Relaxed structures from a DFT study of a single Cu adatom on Ta(110) with Sb in a quarter of its top layer

They can include metastable forms and reference structures, such as a clean host or a free molecule. Learned potentials proposed many of the starting structures, and made any amorphous part.

A clean slab (Sb4Ta60), relaxed in r2SCAN+rVV10 with the first 32 atoms held:
64
Lattice="11.4114 0 0 -3.8038 10.7588 0 0 0 22.5" pbc="T T F"
Ta 0 0 2
Ta 2.853 0 2
Ta 5.706 0 2
Ta 8.559 0 2
Ta -0.951 2.69 2
Ta 1.902 2.69 2
Ta 4.755 2.69 2
Ta 7.608 2.69 2
Ta -1.902 5.38 2
Ta 0.951 5.379 2
Ta 3.804 5.38 2
Ta 6.657 5.379 2
Ta -2.853 8.069 2
Ta 0 8.069 2
Ta 2.853 8.069 2
Ta 5.706 8.069 2
Ta 0.951 1.345 4.329
Ta 3.804 1.345 4.329
Ta 6.657 1.345 4.329
Ta 9.51 1.345 4.329
Ta 0 4.035 4.329
Ta 2.853 4.035 4.329
Ta 5.706 4.035 4.329
Ta 8.559 4.035 4.329
Ta -0.951 6.724 4.329
Ta 1.902 6.724 4.329
Ta 4.755 6.724 4.329
Ta 7.608 6.724 4.329
Ta -1.902 9.414 4.329
Ta 0.951 9.414 4.329
Ta 3.804 9.414 4.329
Ta 6.657 9.414 4.329
Ta 4.75 2.693 6.628
Ta 10.456 2.693 6.628
Ta 0.956 5.376 6.628
Ta 6.662 5.376 6.628
Ta 2.848 8.073 6.628
Ta 8.554 8.073 6.628
Ta -0.946 10.755 6.628
Ta 4.76 10.755 6.628
Ta 1.918 2.713 6.659
Ta 7.624 2.713 6.659
Ta 3.788 5.356 6.659
Ta 9.493 5.356 6.659
Ta 0.016 8.092 6.659
Ta 5.722 8.092 6.659
Ta 1.886 10.736 6.659
Ta 7.591 10.736 6.659
Ta 3.804 1.345 8.845
Ta 9.51 1.345 8.845
Ta 0 4.035 8.845
Ta 5.706 4.035 8.845
Ta 1.902 6.724 8.845
Ta 7.608 6.724 8.845
Ta -1.902 9.414 8.845
Ta 3.804 9.414 8.845
Ta 2.853 4.035 8.988
Ta 8.559 4.035 8.988
Ta 0.951 9.414 8.988
Ta 6.657 9.414 8.988
Sb 0.951 1.345 9.266
Sb 6.657 1.345 9.266
Sb -0.951 6.724 9.266
Sb 4.755 6.724 9.266

A clean slab (Sb4Ta60), relaxed in PBEsol with the first 32 atoms held:
64
Lattice="11.3674 0 0 -3.7891 10.7173 0 0 0 22.4132" pbc="T T F"
Ta 0 0 1.992
Ta 2.842 0 1.992
Ta 5.684 0 1.992
Ta 8.526 0 1.992
Ta -0.947 2.679 1.992
Ta 1.895 2.679 1.992
Ta 4.736 2.679 1.992
Ta 7.578 2.679 1.992
Ta -1.895 5.359 1.992
Ta 0.947 5.359 1.992
Ta 3.789 5.359 1.992
Ta 6.631 5.359 1.992
Ta -2.842 8.038 1.992
Ta 0 8.038 1.992
Ta 2.842 8.038 1.992
Ta 5.684 8.038 1.992
Ta 0.947 1.34 4.313
Ta 3.789 1.34 4.313
Ta 6.631 1.34 4.313
Ta 9.473 1.34 4.313
Ta 0 4.019 4.313
Ta 2.842 4.019 4.313
Ta 5.684 4.019 4.313
Ta 8.525 4.019 4.313
Ta -0.947 6.698 4.313
Ta 1.895 6.698 4.313
Ta 4.736 6.698 4.313
Ta 7.578 6.698 4.313
Ta -1.895 9.378 4.313
Ta 0.947 9.378 4.313
Ta 3.789 9.378 4.313
Ta 6.631 9.378 4.313
Ta 1.908 2.698 6.633
Ta 4.732 2.683 6.6
Ta 7.592 2.698 6.633
Ta 10.415 2.683 6.6
Ta 3.776 5.34 6.633
Ta 9.46 5.34 6.633
Ta 0.952 5.355 6.6
Ta 6.636 5.355 6.6
Ta 2.837 8.041 6.6
Ta 8.521 8.041 6.6
Ta 0.013 8.057 6.633
Ta 5.697 8.057 6.633
Ta -0.942 10.714 6.6
Ta 1.881 10.699 6.633
Ta 4.741 10.714 6.6
Ta 7.565 10.699 6.633
Ta 3.789 1.34 8.806
Ta 9.473 1.34 8.806
Ta 0 4.019 8.806
Ta 5.684 4.019 8.806
Ta 1.895 6.698 8.806
Ta 7.578 6.698 8.806
Ta -1.895 9.378 8.806
Ta 3.789 9.378 8.806
Ta 2.842 4.019 8.937
Ta 8.525 4.019 8.937
Ta 0.947 9.378 8.937
Ta 6.631 9.378 8.937
Sb 0.947 1.34 9.244
Sb 6.631 1.34 9.244
Sb -0.947 6.698 9.244
Sb 4.736 6.698 9.244

A clean slab (Sb4Ta60), relaxed in RPBE with the first 32 atoms held:
64
Lattice="11.5673 0 0 -3.8558 10.9058 0 0 0 22.8073" pbc="T T F"
Ta 0 0 2.027
Ta 2.892 0 2.027
Ta 5.784 0 2.027
Ta 8.675 0 2.027
Ta -0.964 2.727 2.027
Ta 1.928 2.727 2.027
Ta 4.82 2.727 2.027
Ta 7.712 2.727 2.027
Ta -1.928 5.453 2.027
Ta 0.964 5.453 2.027
Ta 3.856 5.453 2.027
Ta 6.748 5.453 2.027
Ta -2.892 8.179 2.027
Ta 0 8.179 2.027
Ta 2.892 8.179 2.027
Ta 5.784 8.179 2.027
Ta 0.964 1.363 4.388
Ta 3.856 1.363 4.388
Ta 6.748 1.363 4.388
Ta 9.639 1.363 4.388
Ta 0 4.09 4.388
Ta 2.892 4.09 4.388
Ta 5.784 4.09 4.388
Ta 8.675 4.09 4.388
Ta -0.964 6.816 4.388
Ta 1.928 6.816 4.388
Ta 4.82 6.816 4.388
Ta 7.712 6.816 4.388
Ta -1.928 9.543 4.388
Ta 0.964 9.543 4.388
Ta 3.856 9.543 4.388
Ta 6.748 9.543 4.388
Ta 4.811 2.733 6.712
Ta 10.595 2.733 6.712
Ta 0.973 5.447 6.712
Ta 6.756 5.447 6.712
Ta 2.883 8.186 6.712
Ta 8.667 8.186 6.712
Ta -0.955 10.9 6.712
Ta 4.828 10.9 6.712
Ta 1.94 2.744 6.756
Ta 7.724 2.744 6.756
Ta 3.844 5.436 6.756
Ta 9.627 5.436 6.756
Ta 0.012 8.197 6.756
Ta 5.796 8.197 6.756
Ta 1.916 10.888 6.756
Ta 7.699 10.888 6.756
Ta 3.856 1.363 8.946
Ta 9.639 1.363 8.946
Ta 0 4.09 8.946
Ta 5.784 4.09 8.946
Ta 1.928 6.816 8.946
Ta 7.712 6.816 8.946
Ta -1.928 9.543 8.946
Ta 3.856 9.543 8.946
Ta 2.892 4.09 9.087
Ta 8.675 4.09 9.087
Ta 0.964 9.543 9.087
Ta 6.748 9.543 9.087
Sb 0.964 1.363 9.444
Sb 6.748 1.363 9.444
Sb -0.964 6.816 9.444
Sb 4.82 6.816 9.444
